Relaxed structures: R-3m AgScO2(0001) on I-42d CuInS2(101)

8 cells of AgScO2(0001) on 2 of CuInS2(101), with [1-100] along [010]; the film is strained by −0.8% and −3.2% in the plane and +1.0% along its normal. The learned potential PET-MAD placed the film on the substrate, for up to three pairs of terminations. DFT then relaxed up to 6 Å on each side of the interface, with the rest of the substrate held and the rest of the film rigid, and the same atoms of each slab alone.

The interface (24 Ag, 20 Cu, 20 In, 48 O, 40 S and 24 Sc atoms), relaxed in r2SCAN+rVV10:
176
Lattice="5.4971 0 0 0 12.3887 0 0 0 56" pbc="T T F"
S 1.353 5.666 6.686
S 4.101 11.86 6.686
S 4.359 3.288 7.887
S 1.611 9.483 7.887
In 3.139 1.217 7.971
In 0.39 7.411 7.971
In 2.766 5.019 8.551
In 0.017 11.214 8.551
S 1.266 0.827 9.468
S 4.014 7.021 9.468
Cu 5.394 2.672 9.826
Cu 2.646 8.867 9.826
S 1.237 4.461 10.47
S 3.985 10.655 10.47
Cu 2.767 0.115 11.072
Cu 0.018 6.309 11.072
S 4.109 1.922 11.582
S 1.361 8.117 11.582
In 2.748 3.852 12.33
In 0 10.046 12.33
S 4.282 5.705 12.946
S 1.534 11.899 12.946
In 0 1.364 13.562
In 2.748 7.559 13.562
S 1.374 3.289 14.32
S 4.123 9.483 14.32
Cu 0 5.071 14.793
Cu 2.748 11.266 14.793
S 3.963 0.73 15.409
S 1.215 6.925 15.409
Cu 2.748 2.584 16.025
Cu 0 8.778 16.025
S 4.123 4.367 16.498
S 1.374 10.561 16.498
In 0 0.097 17.256
In 2.748 6.291 17.256
S 1.534 1.95 17.872
S 4.282 8.144 17.872
In 0 3.803 18.488
In 2.748 9.998 18.488
S 1.374 5.728 19.247
S 4.123 11.922 19.247
Cu 2.748 1.316 19.72
Cu 0 7.51 19.72
S 3.963 3.17 20.335
S 1.215 9.364 20.335
Cu 2.748 5.023 20.951
Cu 0 11.217 20.951
S 1.374 0.611 21.424
S 4.123 6.806 21.424
In 0 2.536 22.183
In 2.748 8.73 22.183
S 1.534 4.389 22.799
S 4.282 10.584 22.799
In 2.748 0.048 23.414
In 0 6.243 23.414
S 4.123 1.972 24.173
S 1.374 8.167 24.173
Cu 2.748 3.755 24.646
Cu 0 9.95 24.646
S 3.963 5.609 25.262
S 1.215 11.803 25.262
Cu 0.011 1.276 25.865
Cu 2.752 7.457 25.857
S 1.327 3.099 26.316
S 4.139 9.226 26.354
In 2.786 11.165 27.078
In 5.469 5.013 27.162
S 4.211 0.695 27.668
S 1.563 6.844 27.717
In 2.63 2.53 28.338
In 5.482 8.68 28.378
S 1.328 10.658 29.024
Cu 0.203 0.241 29.214
S 4.15 4.287 29.153
Cu 3.02 6.302 29.309
S 1.484 1.67 30.303
S 4.55 7.585 30.315
Ag 2.065 10.546 31.261
Ag 3.516 0.854 31.442
Ag 0.971 6.281 31.387
Ag 3.465 4.747 31.535
Cu 0.226 2.643 31.749
Cu 3.156 7.975 31.894
O 4.554 3.135 33.15
O 4.481 0.073 33.235
O 1.784 4.718 33.175
O 4.498 6.211 33.236
O 1.822 7.792 33.232
O 4.418 9.283 33.246
O 1.728 1.588 33.321
O 1.789 10.856 33.298
Sc 5.426 7.797 34.231
Sc 5.391 10.852 34.157
Sc 2.66 0.046 34.341
Sc 2.67 3.112 34.251
Sc 5.45 4.701 34.3
Sc 5.446 1.546 34.394
Sc 2.708 6.215 34.387
Sc 2.685 9.348 34.444
O 3.634 4.643 35.343
O 0.866 6.241 35.343
O 0.812 9.32 35.346
O 3.6 1.621 35.364
O 0.876 3.167 35.35
O 3.642 7.754 35.377
O 3.639 10.905 35.372
O 0.825 12.367 35.362
Ag 0.858 0.035 37.431
Ag 3.607 1.584 37.431
Ag 0.858 3.132 37.431
Ag 3.607 4.681 37.431
Ag 0.858 6.23 37.431
Ag 3.607 7.778 37.431
Ag 0.858 9.327 37.431
Ag 3.607 10.875 37.431
O 0.851 0.036 39.503
O 3.599 1.584 39.503
O 0.851 3.133 39.503
O 3.599 4.682 39.503
O 0.851 6.23 39.503
O 3.599 7.779 39.503
O 0.851 9.327 39.503
O 3.599 10.876 39.503
Sc 4.523 0.035 40.557
Sc 1.775 1.584 40.557
Sc 4.523 3.132 40.557
Sc 1.775 4.681 40.557
Sc 4.523 6.229 40.557
Sc 1.775 7.778 40.557
Sc 4.523 9.327 40.557
Sc 1.775 10.875 40.557
O 2.699 0.035 41.612
O 5.447 1.583 41.612
O 2.699 3.132 41.612
O 5.447 4.68 41.612
O 2.699 6.229 41.612
O 5.447 7.777 41.612
O 2.699 9.326 41.612
O 5.447 10.875 41.612
Ag 2.69 0.035 43.684
Ag 5.439 1.584 43.684
Ag 2.69 3.132 43.684
Ag 5.439 4.681 43.684
Ag 2.69 6.23 43.684
Ag 5.439 7.778 43.684
Ag 2.69 9.327 43.684
Ag 5.439 10.875 43.684
O 5.393 1.589 45.737
O 5.393 4.686 45.737
O 5.393 7.783 45.737
O 5.393 10.88 45.737
O 2.709 0.04 45.75
O 2.709 3.138 45.75
O 2.709 6.235 45.75
O 2.709 9.332 45.75
Sc 0.875 0.042 46.725
Sc 0.875 3.139 46.725
Sc 0.875 6.236 46.725
Sc 0.875 9.333 46.725
Sc 3.585 1.591 46.863
Sc 3.585 4.688 46.863
Sc 3.585 7.785 46.863
Sc 3.585 10.883 46.863
O 1.761 1.589 47.808
O 1.761 4.686 47.808
O 1.761 7.783 47.808
O 1.761 10.88 47.808
O 4.548 0.041 47.888
O 4.548 3.138 47.888
O 4.548 6.235 47.888
O 4.548 9.332 47.888
Ag 0.076 1.585 49.331
Ag 0.076 4.682 49.331
Ag 0.076 7.78 49.331
Ag 0.076 10.877 49.331

The strained slab of R-3m AgScO2(0001) alone (24 Ag, 48 O and 24 Sc atoms), relaxed in r2SCAN+rVV10:
96
Lattice="5.4971 0 0 0 12.3887 0 0 0 30.72" pbc="T T F"
Ag 3.451 1.585 6.564
Ag 3.45 4.681 6.564
Ag 3.451 7.779 6.564
Ag 3.45 10.876 6.564
O 4.49 0.035 7.997
O 4.49 3.133 7.998
O 4.49 6.23 7.997
O 4.49 9.327 7.998
O 1.799 1.584 8.096
O 1.799 4.681 8.096
O 1.799 7.779 8.096
O 1.799 10.875 8.096
Sc 5.462 1.584 9.032
Sc 5.461 4.681 9.031
Sc 5.462 7.778 9.032
Sc 5.461 10.875 9.032
Sc 2.67 0.035 9.207
Sc 2.67 3.132 9.208
Sc 2.67 6.23 9.207
Sc 2.67 9.327 9.208
O 0.83 0.035 10.154
O 3.661 1.584 10.172
O 0.829 3.132 10.155
O 3.661 4.681 10.172
O 0.829 6.229 10.154
O 3.661 7.778 10.172
O 0.829 9.327 10.155
O 3.661 10.876 10.172
Ag 0.861 0.033 12.235
Ag 3.609 1.581 12.235
Ag 0.861 3.13 12.235
Ag 3.609 4.678 12.235
Ag 0.861 6.227 12.235
Ag 3.609 7.775 12.235
Ag 0.861 9.324 12.235
Ag 3.609 10.873 12.235
O 0.853 0.033 14.307
O 3.602 1.582 14.307
O 0.853 3.13 14.307
O 3.602 4.679 14.307
O 0.853 6.228 14.307
O 3.602 7.776 14.307
O 0.853 9.325 14.307
O 3.602 10.873 14.307
Sc 4.526 0.033 15.362
Sc 1.778 1.581 15.362
Sc 4.526 3.13 15.362
Sc 1.778 4.678 15.362
Sc 4.526 6.227 15.362
Sc 1.778 7.775 15.362
Sc 4.526 9.324 15.362
Sc 1.778 10.873 15.362
O 2.702 0.032 16.416
O 5.45 1.58 16.416
O 2.702 3.129 16.416
O 5.45 4.678 16.416
O 2.702 6.226 16.416
O 5.45 7.775 16.416
O 2.702 9.323 16.416
O 5.45 10.872 16.416
Ag 2.693 0.033 18.489
Ag 5.442 1.581 18.489
Ag 2.693 3.13 18.489
Ag 5.442 4.678 18.489
Ag 2.693 6.227 18.489
Ag 5.442 7.775 18.489
Ag 2.693 9.324 18.489
Ag 5.442 10.873 18.489
O 5.395 1.586 20.541
O 5.395 4.683 20.541
O 5.395 7.78 20.541
O 5.395 10.878 20.541
O 2.712 0.038 20.555
O 2.712 3.135 20.555
O 2.712 6.232 20.555
O 2.712 9.329 20.555
Sc 0.878 0.039 21.529
Sc 0.878 3.136 21.529
Sc 0.878 6.233 21.529
Sc 0.878 9.331 21.529
Sc 3.588 1.588 21.668
Sc 3.588 4.685 21.668
Sc 3.588 7.783 21.668
Sc 3.588 10.88 21.668
O 1.764 1.586 22.613
O 1.764 4.683 22.613
O 1.764 7.781 22.613
O 1.764 10.878 22.613
O 4.551 0.038 22.693
O 4.551 3.135 22.693
O 4.551 6.232 22.693
O 4.551 9.33 22.693
Ag 0.079 1.583 24.135
Ag 0.079 4.68 24.135
Ag 0.079 7.777 24.135
Ag 0.079 10.874 24.135

The interface (24 Ag, 20 Cu, 20 In, 48 O, 40 S and 24 Sc atoms), relaxed in r2SCAN+rVV10:
176
Lattice="5.4971 0 0 0 12.3887 0 0 0 56" pbc="T T F"
S 1.465 2.058 6.799
S 4.213 8.253 6.799
Cu 5.491 0.662 7.436
Cu 2.743 6.857 7.436
Cu 0.31 3.42 8.087
Cu 3.058 9.614 8.087
S 1.242 5.568 8.266
S 3.99 11.762 8.266
In 2.645 1.441 8.847
In 5.393 7.635 8.847
S 4.224 3.237 9.631
S 1.476 9.432 9.631
In 2.75 5.154 10.215
In 0.001 11.348 10.215
S 1.394 0.859 10.954
S 4.143 7.053 10.954
Cu 0.013 2.629 11.437
Cu 2.761 8.823 11.437
S 1.215 4.486 12.049
S 3.963 10.68 12.049
Cu 2.748 0.145 12.665
Cu 0 6.339 12.665
S 4.123 1.927 13.138
S 1.374 8.122 13.138
In 2.748 3.852 13.896
In 0 10.046 13.896
S 4.282 5.705 14.512
S 1.534 11.899 14.512
In 0 1.364 15.128
In 2.748 7.559 15.128
S 1.374 3.289 15.887
S 4.123 9.483 15.887
Cu 0 5.071 16.36
Cu 2.748 11.266 16.36
S 3.963 0.73 16.975
S 1.215 6.925 16.975
Cu 2.748 2.584 17.591
Cu 0 8.778 17.591
S 4.123 4.367 18.064
S 1.374 10.561 18.064
In 0 0.097 18.823
In 2.748 6.291 18.823
S 1.534 1.95 19.439
S 4.282 8.144 19.439
In 0 3.803 20.054
In 2.748 9.998 20.054
S 1.374 5.728 20.813
S 4.123 11.922 20.813
Cu 2.748 1.316 21.286
Cu 0 7.51 21.286
S 3.963 3.17 21.902
S 1.215 9.364 21.902
Cu 2.748 5.023 22.517
Cu 0 11.217 22.517
S 1.374 0.611 22.99
S 4.123 6.806 22.99
In 0 2.536 23.749
In 2.748 8.73 23.749
S 1.534 4.389 24.365
S 4.282 10.584 24.365
In 2.748 0.048 24.981
In 0 6.243 24.981
S 1.367 8.177 25.709
S 4.129 1.974 25.773
Cu 0.064 9.997 26.167
Cu 2.658 3.677 26.34
S 3.846 5.63 26.718
S 1.204 11.871 26.828
Cu 0.037 1.395 27.506
Cu 2.738 7.518 27.455
S 4.167 9.256 27.799
S 1.512 2.954 28.259
In 5.462 4.838 28.386
In 2.833 11.188 28.562
S 1.327 6.829 29.116
S 4.362 0.628 29.364
In 5.235 8.564 29.983
S 1.609 10.218 30.433
S 4.356 4.491 30.526
Ag 1.117 3.171 30.907
Ag 0.39 0.003 31.154
In 3.594 2.226 31.198
Ag 2.362 5.941 31.204
Ag 3.092 8.812 31.646
O 4.019 1.46 33.038
O 1.328 2.946 33.047
O 4.05 7.619 33.072
O 4.093 10.695 33.129
O 1.292 12.287 33.116
O 4.046 4.444 33.227
O 1.373 6.062 33.165
O 1.375 9.095 33.164
Sc 5.005 6.032 34.058
Sc 2.269 10.704 34.115
Sc 2.183 1.393 34.23
Sc 2.265 4.518 34.203
Sc 5.026 9.169 34.169
Sc 4.976 12.208 34.172
Sc 4.97 2.995 34.261
Sc 2.221 7.592 34.334
O 0.381 1.404 35.233
O 0.429 4.513 35.236
O 0.373 7.576 35.241
O 3.199 9.179 35.245
O 0.442 10.717 35.226
O 3.161 12.268 35.217
O 3.136 2.916 35.254
O 3.221 6.047 35.251
Ag 0.408 1.413 37.31
Ag 3.157 2.962 37.31
Ag 0.408 4.51 37.31
Ag 3.157 6.059 37.31
Ag 0.408 7.607 37.31
Ag 3.157 9.156 37.31
Ag 0.408 10.704 37.31
Ag 3.157 12.253 37.31
O 0.401 1.413 39.383
O 3.149 2.962 39.383
O 0.401 4.511 39.383
O 3.149 6.059 39.383
O 0.401 7.608 39.383
O 3.149 9.156 39.383
O 0.401 10.705 39.383
O 3.149 12.254 39.383
Sc 4.074 1.413 40.437
Sc 1.325 2.961 40.437
Sc 4.074 4.51 40.437
Sc 1.325 6.059 40.437
Sc 4.074 7.607 40.437
Sc 1.325 9.156 40.437
Sc 4.074 10.704 40.437
Sc 1.325 12.253 40.437
O 2.249 1.412 41.492
O 4.998 2.961 41.492
O 2.249 4.509 41.492
O 4.998 6.058 41.492
O 2.249 7.606 41.492
O 4.998 9.155 41.492
O 2.249 10.704 41.492
O 4.998 12.252 41.492
Ag 2.241 1.413 43.564
Ag 4.989 2.962 43.564
Ag 2.241 4.51 43.564
Ag 4.989 6.059 43.564
Ag 2.241 7.607 43.564
Ag 4.989 9.156 43.564
Ag 2.241 10.704 43.564
Ag 4.989 12.253 43.564
O 2.259 1.418 45.63
O 4.943 2.966 45.617
O 2.259 4.515 45.63
O 4.943 6.064 45.617
O 2.259 7.612 45.63
O 4.943 9.161 45.617
O 2.259 10.71 45.63
O 4.943 12.258 45.617
Sc 0.425 1.419 46.604
Sc 0.425 4.516 46.604
Sc 0.425 7.614 46.604
Sc 0.425 10.711 46.604
Sc 3.136 2.969 46.743
Sc 3.136 6.066 46.743
Sc 3.136 9.163 46.743
Sc 3.136 12.26 46.743
O 1.312 2.967 47.688
O 1.312 6.064 47.688
O 1.312 9.161 47.688
O 1.312 12.258 47.688
O 4.098 1.419 47.768
O 4.098 4.516 47.768
O 4.098 7.613 47.768
O 4.098 10.71 47.768
Ag 5.124 2.963 49.21
Ag 5.124 6.06 49.21
Ag 5.124 9.157 49.21
Ag 5.124 12.254 49.21
